Relaxed surfaces of O3KW (Pm-3m)

Miller indices refer to the conventional cell with roughly a = 3.9 Å. A slab's termination, or an adsorbate's site, needn't be the most stable one. Unless it was free, the lattice is the bulk crystal's, which may come from another functional.

A (100) slab with KO beyond the crystal's formula (K4O10W3), relaxed in r2SCAN:
17
Lattice="3.9231 0 0 0 3.9231 0 0 0 27.3292" pbc="T T F"
K 0 0 7.657
O 1.962 1.962 7.86
O 1.962 0 9.744
O 0 1.962 9.744
W 1.962 1.962 9.687
K 0 0 11.691
O 1.962 1.962 11.697
O 1.962 0 13.665
O 0 1.962 13.665
W 1.962 1.962 13.665
K 0 0 15.639
O 1.962 1.962 15.632
O 1.962 0 17.585
O 0 1.962 17.585
W 1.962 1.962 17.643
O 1.962 1.962 19.469
K 0 0 19.672

A (100) slab with WO4 beyond the crystal's formula (K2O10W3), relaxed in r2SCAN:
15
Lattice="3.9231 0 0 0 3.9231 0 0 0 27.3292" pbc="T T F"
O 1.962 1.962 7.732
W 1.962 1.962 9.407
O 1.962 0 9.69
O 0 1.962 9.69
K 0 0 11.576
O 1.962 1.962 11.802
O 1.962 0 13.665
O 0 1.962 13.665
W 1.962 1.962 13.665
O 1.962 1.962 15.527
K 0 0 15.753
O 1.962 0 17.639
O 0 1.962 17.639
W 1.962 1.962 17.922
O 1.962 1.962 19.598

A (100) slab with W3O8 beyond the crystal's formula (KO11W4), relaxed in r2SCAN:
16
Lattice="3.9231 0 0 0 3.9231 0 0 0 27.3292" pbc="T T F"
O 1.96 0 7.714
O 0.001 1.962 7.712
W 1.956 1.963 7.983
O 1.96 1.961 9.732
O 1.961 0 11.718
W 1.961 1.962 11.735
O 3.923 1.961 11.717
K 0 0 13.665
O 1.962 1.962 13.665
O 1.962 0 15.612
O 0.001 1.961 15.612
W 1.962 1.962 15.594
O 1.963 1.961 17.598
W 1.967 1.963 19.347
O 1.963 0 19.616
O 3.922 1.962 19.617
